Relaxed structures: P42/mnm V8N(100) on Fm-3m Cu(111)

3 cells of V8N(100) on 14 of Cu(111), with [001] along [11-2]; the film is strained by +4.8% and −4.1% in the plane and −0.2% along its normal. The learned potential PET-MAD placed the film on the substrate, for up to three pairs of terminations. DFT then relaxed up to 6 Å on each side of the interface, with the rest of the substrate held and the rest of the film rigid, and the same atoms of each slab alone.

The interface (84 Cu, 9 N and 72 V atoms), relaxed in r2SCAN+rVV10:
165
Lattice="-7.5718 -4.3716 0 2.5239 -8.7432 0 0 0 38.4" pbc="T T F"
Cu -5.047 -10.205 7.483
Cu -2.523 -10.205 7.483
Cu -6.309 -8.019 7.483
Cu -3.785 -8.019 7.483
Cu -1.261 -8.019 7.483
Cu 1.262 -8.019 7.483
Cu -5.047 -5.834 7.483
Cu -2.523 -5.834 7.483
Cu 0.001 -5.834 7.483
Cu -6.309 -3.648 7.483
Cu -3.785 -3.648 7.483
Cu -1.261 -3.648 7.483
Cu -2.523 -1.462 7.483
Cu 0.001 -1.462 7.483
Cu -5.048 -11.663 9.511
Cu -3.786 -9.477 9.511
Cu -1.262 -9.477 9.511
Cu -5.048 -7.291 9.511
Cu -2.524 -7.291 9.511
Cu 0 -7.291 9.511
Cu -6.31 -5.106 9.511
Cu -3.786 -5.105 9.511
Cu -1.262 -5.105 9.511
Cu 1.262 -5.106 9.511
Cu -5.048 -2.92 9.511
Cu -2.524 -2.92 9.511
Cu 0 -2.92 9.511
Cu -1.262 -0.734 9.511
Cu -3.781 -10.927 11.543
Cu -5.043 -8.741 11.543
Cu -2.519 -8.741 11.543
Cu 0.005 -8.741 11.543
Cu -6.305 -6.555 11.543
Cu -3.781 -6.555 11.543
Cu -1.257 -6.555 11.543
Cu 1.267 -6.555 11.543
Cu -7.567 -4.369 11.543
Cu -5.043 -4.369 11.543
Cu -2.519 -4.369 11.543
Cu 0.005 -4.369 11.543
Cu -3.781 -2.184 11.543
Cu -1.257 -2.184 11.543
Cu -5.042 -10.221 13.583
Cu -2.503 -10.195 13.584
Cu -6.324 -8.019 13.585
Cu -3.808 -8.027 13.565
Cu -1.256 -8.012 13.592
Cu 1.268 -8.019 13.613
Cu -5.048 -5.811 13.585
Cu -2.525 -5.834 13.574
Cu 0.002 -5.834 13.579
Cu -6.3 -3.637 13.615
Cu -3.78 -3.629 13.59
Cu -1.267 -3.638 13.589
Cu -2.497 -1.453 13.601
Cu 0.017 -1.447 13.61
Cu -3.764 -9.502 15.598
Cu -1.197 -9.457 15.63
Cu -2.591 -7.315 15.575
Cu 0.005 -7.273 15.644
Cu -5.086 -7.247 15.588
Cu -3.753 -5.063 15.612
Cu -1.253 -5.108 15.604
Cu 1.302 -5.106 15.597
Cu -0.03 -2.903 15.638
Cu -5.038 -11.669 15.685
Cu -2.51 -11.614 15.659
Cu -6.272 -5.074 15.694
Cu -2.525 -2.901 15.664
Cu -1.22 -0.714 15.702
Cu -2.471 -8.839 17.624
Cu -4.903 -8.638 17.575
Cu -1.451 -6.649 17.577
Cu 0.078 -4.431 17.601
Cu -6.461 -6.568 17.732
Cu 1.247 -6.523 17.72
Cu -3.93 -6.434 17.651
Cu -2.394 -4.363 17.735
Cu -4.907 -4.259 17.695
Cu -3.873 -10.936 17.812
Cu -1.296 -10.852 17.766
Cu 0.093 -8.657 17.793
Cu -7.491 -4.38 17.827
Cu -1.371 -2.179 17.764
V -3.128 -7.687 19.646
V -5.766 -9.225 19.695
V -0.524 -6.126 19.685
V -3.067 -5.363 19.927
V -0.596 -3.75 19.884
V -5.514 -6.822 19.957
V -5.676 -4.399 19.974
V -3.08 -2.956 19.966
V -0.526 -1.421 19.974
V -3.03 -10.575 20.128
V -0.585 -9.149 20.128
V 1.923 -7.595 20.056
N -4.89 -10.362 20.935
N -2.402 -8.884 20.938
N 0.109 -7.441 20.916
V -4.191 -8.782 21.965
V -1.658 -7.312 21.959
V -4.257 -6.194 21.978
V 0.854 -5.856 21.978
V -1.747 -4.718 21.984
V 0.782 -3.273 21.985
V -6.782 -5.172 22.083
V -4.253 -3.726 22.093
V -1.726 -2.25 22.094
V -4.164 -11.503 22.326
V -1.639 -10.038 22.328
V 0.883 -8.568 22.316
V -5.427 -7.139 23.966
V -2.908 -5.685 23.962
V -0.384 -4.22 23.961
V -5.511 -9.545 24.191
V -2.984 -8.096 24.19
V -0.466 -6.635 24.186
V -2.985 -10.555 24.315
V -0.457 -9.097 24.309
V 2.063 -7.644 24.314
V -5.442 -4.415 24.311
V -2.92 -2.962 24.315
V -0.394 -1.502 24.309
N -6.171 -5.988 25.313
N -3.647 -4.531 25.313
N -1.123 -3.074 25.313
V -4.308 -8.709 26.295
V -1.784 -7.252 26.295
V -4.386 -6.112 26.298
V 0.74 -5.795 26.295
V -1.863 -4.655 26.298
V 0.661 -3.198 26.298
V -4.312 -11.174 26.423
V -1.788 -9.717 26.423
V 0.736 -8.26 26.423
V -6.936 -4.832 26.636
V -4.412 -3.375 26.636
V -1.888 -1.918 26.636
V -5.637 -9.26 28.301
V -3.113 -7.803 28.301
V -0.589 -6.346 28.301
V -5.572 -6.792 28.498
V -3.048 -5.335 28.498
V -0.524 -3.877 28.498
V -5.564 -4.291 28.596
V -3.04 -2.834 28.596
V -0.516 -1.377 28.596
V -3.106 -10.483 28.677
V -0.582 -9.026 28.677
V 1.942 -7.568 28.677
N -4.869 -10.41 29.775
N -2.346 -8.953 29.775
N 0.178 -7.495 29.775
V -4.257 -8.625 30.346
V -1.733 -7.168 30.346
V 0.791 -5.711 30.346
V -4.223 -6.094 30.498
V -1.699 -4.637 30.498
V 0.825 -3.18 30.498
V -6.756 -5.094 30.609
V -4.232 -3.637 30.609
V -1.708 -2.18 30.609
V -4.065 -11.645 30.991
V -1.541 -10.188 30.991
V 0.983 -8.731 30.991

The strained slab of P42/mnm V8N(100) alone (9 N and 72 V atoms), relaxed in r2SCAN+rVV10:
81
Lattice="-7.5718 -4.3716 0 2.5239 -8.7432 0 0 0 25.6" pbc="T T F"
V -5.683 -9.13 7.076
V -3.159 -7.673 7.076
V -0.634 -6.215 7.076
V -5.579 -6.836 7.477
V -3.055 -5.379 7.477
V -5.596 -4.441 7.536
V -0.531 -3.921 7.477
V -3.072 -2.984 7.536
V -0.548 -1.527 7.536
V -3.035 -10.668 7.71
V -0.511 -9.211 7.709
V 2.012 -7.754 7.709
N -4.959 -10.335 8.328
N -2.435 -8.878 8.328
N 0.089 -7.421 8.328
V -4.217 -8.776 9.409
V -1.693 -7.319 9.408
V 0.831 -5.862 9.408
V -4.256 -6.216 9.49
V -1.732 -4.759 9.49
V 0.792 -3.302 9.49
V -6.769 -5.195 9.599
V -4.245 -3.738 9.599
V -1.721 -2.281 9.599
V -4.191 -11.47 9.792
V -1.667 -10.013 9.792
V 0.857 -8.556 9.792
V -5.433 -7.145 11.459
V -2.909 -5.688 11.459
V -0.385 -4.231 11.459
V -5.526 -9.56 11.666
V -3.002 -8.103 11.666
V -0.478 -6.646 11.666
V -2.991 -10.553 11.794
V -0.467 -9.096 11.794
V 2.057 -7.638 11.794
V -5.448 -4.41 11.816
V -2.924 -2.953 11.816
V -0.4 -1.495 11.816
N -6.174 -5.987 12.804
N -3.651 -4.53 12.804
N -1.127 -3.073 12.804
V -4.311 -8.708 13.786
V -1.788 -7.251 13.786
V -4.39 -6.111 13.789
V 0.736 -5.794 13.786
V -1.866 -4.654 13.789
V 0.657 -3.197 13.789
V -4.315 -11.173 13.915
V -1.792 -9.716 13.915
V 0.732 -8.259 13.915
V -6.94 -4.831 14.127
V -4.416 -3.374 14.127
V -1.892 -1.917 14.127
V -5.641 -9.259 15.792
V -3.117 -7.802 15.792
V -0.593 -6.345 15.792
V -5.576 -6.791 15.989
V -3.052 -5.334 15.989
V -0.528 -3.876 15.989
V -5.568 -4.29 16.087
V -3.044 -2.833 16.087
V -0.52 -1.376 16.087
V -3.11 -10.482 16.168
V -0.586 -9.025 16.168
V 1.938 -7.567 16.168
N -4.873 -10.409 17.266
N -2.349 -8.952 17.266
N 0.175 -7.494 17.266
V -4.26 -8.624 17.837
V -1.737 -7.167 17.837
V 0.787 -5.71 17.837
V -4.227 -6.093 17.989
V -1.703 -4.636 17.989
V 0.821 -3.179 17.989
V -6.76 -5.093 18.1
V -4.236 -3.636 18.1
V -1.712 -2.179 18.1
V -4.069 -11.644 18.482
V -1.545 -10.187 18.482
V 0.979 -8.73 18.482

The interface (84 Cu, 9 N and 72 V atoms), relaxed in r2SCAN+rVV10:
165
Lattice="-7.5718 -4.3716 0 2.5239 -8.7432 0 0 0 38.4" pbc="T T F"
Cu -5.047 -10.205 7.147
Cu -2.523 -10.205 7.147
Cu -6.309 -8.019 7.147
Cu -3.785 -8.019 7.147
Cu -1.261 -8.019 7.147
Cu 1.262 -8.019 7.147
Cu -5.047 -5.834 7.147
Cu -2.523 -5.834 7.147
Cu 0.001 -5.834 7.147
Cu -6.309 -3.648 7.147
Cu -3.785 -3.648 7.147
Cu -1.261 -3.648 7.147
Cu -2.523 -1.462 7.147
Cu 0.001 -1.462 7.147
Cu -5.048 -11.663 9.174
Cu -3.786 -9.477 9.174
Cu -1.262 -9.477 9.174
Cu -5.048 -7.291 9.174
Cu -2.524 -7.291 9.174
Cu 0 -7.291 9.174
Cu -6.31 -5.106 9.174
Cu -3.786 -5.105 9.174
Cu -1.262 -5.105 9.174
Cu 1.262 -5.106 9.174
Cu -5.048 -2.92 9.174
Cu -2.524 -2.92 9.174
Cu 0 -2.92 9.174
Cu -1.262 -0.734 9.174
Cu -3.781 -10.927 11.207
Cu -5.043 -8.741 11.207
Cu -2.519 -8.741 11.207
Cu 0.005 -8.741 11.207
Cu -6.305 -6.555 11.207
Cu -3.781 -6.555 11.207
Cu -1.257 -6.555 11.207
Cu 1.267 -6.555 11.207
Cu -7.567 -4.369 11.207
Cu -5.043 -4.369 11.207
Cu -2.519 -4.369 11.207
Cu 0.005 -4.369 11.207
Cu -3.781 -2.184 11.207
Cu -1.257 -2.184 11.207
Cu -5.074 -10.236 13.224
Cu -3.813 -8.047 13.218
Cu -1.25 -8.048 13.247
Cu 1.306 -8.043 13.223
Cu -2.548 -5.868 13.177
Cu -0.022 -5.851 13.216
Cu -5.091 -5.814 13.226
Cu -3.704 -3.584 13.222
Cu -2.485 -10.19 13.287
Cu 0.024 -10.136 13.302
Cu -6.349 -7.985 13.265
Cu -6.223 -3.66 13.289
Cu -1.218 -3.59 13.28
Cu -0.002 -1.412 13.642
Cu -3.788 -5.052 15.105
Cu -4.957 -11.81 15.22
Cu -3.87 -9.582 15.202
Cu -2.5 -7.384 15.205
Cu 0.093 -7.38 15.2
Cu -5.022 -7.238 15.2
Cu -1.38 -5.134 15.152
Cu 1.17 -5.086 15.209
Cu -4.811 -2.878 15.318
Cu -2.288 -2.65 15.32
Cu -6.149 -5.036 15.786
Cu 0.073 -2.825 15.777
Cu -1.206 -9.457 15.869
Cu 1.394 -9.285 16.421
Cu 1.462 -6.556 17.125
Cu -3.656 -6.333 17.088
Cu -2.985 -4.016 17.106
Cu -3.628 -11.148 17.203
Cu -3.223 -8.714 17.241
Cu -5.687 -8.272 17.21
Cu -1.096 -7.29 17.247
Cu -0.458 -4.855 17.213
Cu -6.825 -6.007 18.03
Cu -1.555 -2.493 18.063
Cu -4.954 -4.365 18.304
Cu -1.595 -10.61 18.398
Cu -4.915 -12.459 18.698
Cu 0.298 -8.957 18.729
V -2.166 -5.485 19.039
V -4.699 -9.675 19.131
V -4.656 -7.03 19.164
V 0.412 -3.956 19.231
V -2.217 -8.129 19.32
V 0.288 -6.458 19.253
V -3.187 -3.546 20.3
V -0.699 -1.981 20.444
V -5.886 -5.037 20.492
V -3.222 -11.37 20.63
V -0.737 -9.921 20.859
V 1.753 -8.376 20.946
V -3.361 -8.904 21.139
V -0.843 -7.393 21.11
V 1.704 -5.932 21.119
V -5.822 -7.748 21.228
V -3.325 -6.272 21.167
V -0.806 -4.793 21.189
N -2.691 -4.517 21.923
N -5.188 -6.009 21.996
N -0.153 -3.074 21.967
V -4.473 -12.097 22.928
V -1.985 -10.665 22.926
V -6.978 -5.883 22.938
V -4.439 -4.415 22.887
V -1.938 -2.963 22.887
V 0.541 -9.197 22.971
V -4.506 -9.635 23.132
V -1.974 -8.178 23.131
V 0.525 -6.712 23.116
V -1.934 -5.69 23.349
V -4.431 -7.168 23.378
V 0.597 -4.246 23.374
V -3.165 -11.568 24.957
V -0.641 -10.111 24.957
V 1.883 -8.654 24.957
V -5.787 -5.229 25.212
V -3.263 -3.771 25.212
V -0.739 -2.314 25.212
V -5.71 -10.298 25.325
V -3.186 -8.841 25.325
V -5.79 -7.702 25.328
V -0.662 -7.383 25.325
V -3.266 -6.245 25.328
V -0.743 -4.788 25.328
N -3.924 -10.422 26.309
N -1.4 -8.964 26.309
N 1.124 -7.507 26.309
V -4.651 -12.025 27.254
V -2.127 -10.568 27.254
V 0.397 -9.111 27.254
V -7.114 -5.899 27.268
V -4.59 -4.442 27.268
V -2.066 -2.985 27.268
V -4.583 -6.91 27.426
V -2.059 -5.452 27.426
V 0.465 -3.995 27.426
V -4.667 -9.301 27.69
V -2.143 -7.844 27.69
V 0.381 -6.387 27.69
V -5.936 -5.007 29.244
V -3.412 -3.55 29.244
V -0.888 -2.092 29.244
V -3.293 -11.289 29.419
V -0.769 -9.831 29.419
V 1.755 -8.374 29.419
V -5.821 -10.266 29.659
V -3.297 -8.809 29.659
V -5.991 -7.62 29.65
V -0.773 -7.352 29.659
V -3.467 -6.163 29.65
V -0.943 -4.706 29.65
N -5.168 -6.175 30.746
N -2.644 -4.718 30.746
N -0.12 -3.261 30.746
V -4.445 -11.998 31.305
V -1.921 -10.541 31.305
V 0.603 -9.084 31.305
V -7.093 -5.837 31.256
V -4.569 -4.38 31.256
V -2.045 -2.923 31.256

The strained slab of P42/mnm V8N(100) alone (9 N and 72 V atoms), relaxed in r2SCAN+rVV10:
81
Lattice="-7.5718 -4.3716 0 2.5239 -8.7432 0 0 0 25.6" pbc="T T F"
V -4.283 -7.002 6.631
V -1.758 -5.546 6.631
V 0.767 -4.09 6.63
V -4.905 -9.474 6.717
V -2.382 -8.015 6.717
V 0.144 -6.56 6.718
V -5.811 -4.846 8.18
V -3.289 -3.389 8.181
V -0.765 -1.93 8.181
V -3.276 -11.254 8.431
V -0.753 -9.796 8.431
V 1.772 -8.339 8.431
V -3.407 -8.831 8.674
V -5.777 -7.668 8.716
V -0.883 -7.374 8.674
V -3.253 -6.21 8.715
V 1.641 -5.917 8.674
V -0.729 -4.753 8.715
N -5.142 -5.953 9.563
N -2.618 -4.495 9.563
N -0.094 -3.038 9.563
V -4.484 -12.051 10.547
V -1.96 -10.593 10.547
V 0.563 -9.136 10.547
V -6.951 -5.832 10.533
V -4.427 -4.375 10.533
V -1.903 -2.917 10.533
V -4.499 -9.587 10.727
V -1.975 -8.13 10.727
V 0.549 -6.673 10.727
V -4.421 -7.118 10.946
V -1.897 -5.661 10.946
V 0.627 -4.204 10.946
V -3.142 -11.526 12.554
V -0.618 -10.069 12.554
V 1.906 -8.612 12.554
V -5.764 -5.187 12.809
V -3.24 -3.73 12.809
V -0.716 -2.273 12.809
V -5.687 -10.256 12.922
V -3.163 -8.799 12.922
V -5.767 -7.661 12.925
V -0.639 -7.342 12.922
V -3.243 -6.203 12.925
V -0.72 -4.746 12.925
N -3.901 -10.38 13.906
N -1.377 -8.923 13.906
N 1.147 -7.466 13.906
V -4.628 -11.984 14.851
V -2.104 -10.526 14.851
V 0.42 -9.069 14.851
V -7.091 -5.857 14.865
V -4.567 -4.4 14.865
V -2.043 -2.943 14.865
V -4.56 -6.868 15.023
V -2.036 -5.411 15.023
V 0.488 -3.953 15.023
V -4.644 -9.26 15.288
V -2.12 -7.802 15.288
V 0.404 -6.345 15.288
V -5.912 -4.965 16.841
V -3.388 -3.508 16.841
V -0.865 -2.051 16.841
V -3.27 -11.247 17.016
V -0.746 -9.79 17.016
V 1.778 -8.332 17.016
V -5.968 -7.579 17.247
V -3.444 -6.122 17.247
V -0.92 -4.664 17.247
V -5.798 -10.225 17.256
V -3.274 -8.768 17.256
V -0.75 -7.31 17.256
N -5.145 -6.134 18.343
N -2.621 -4.677 18.343
N -0.097 -3.219 18.343
V -4.422 -11.956 18.902
V -1.898 -10.499 18.902
V 0.626 -9.042 18.902
V -7.07 -5.796 18.853
V -4.546 -4.338 18.853
V -2.022 -2.881 18.853
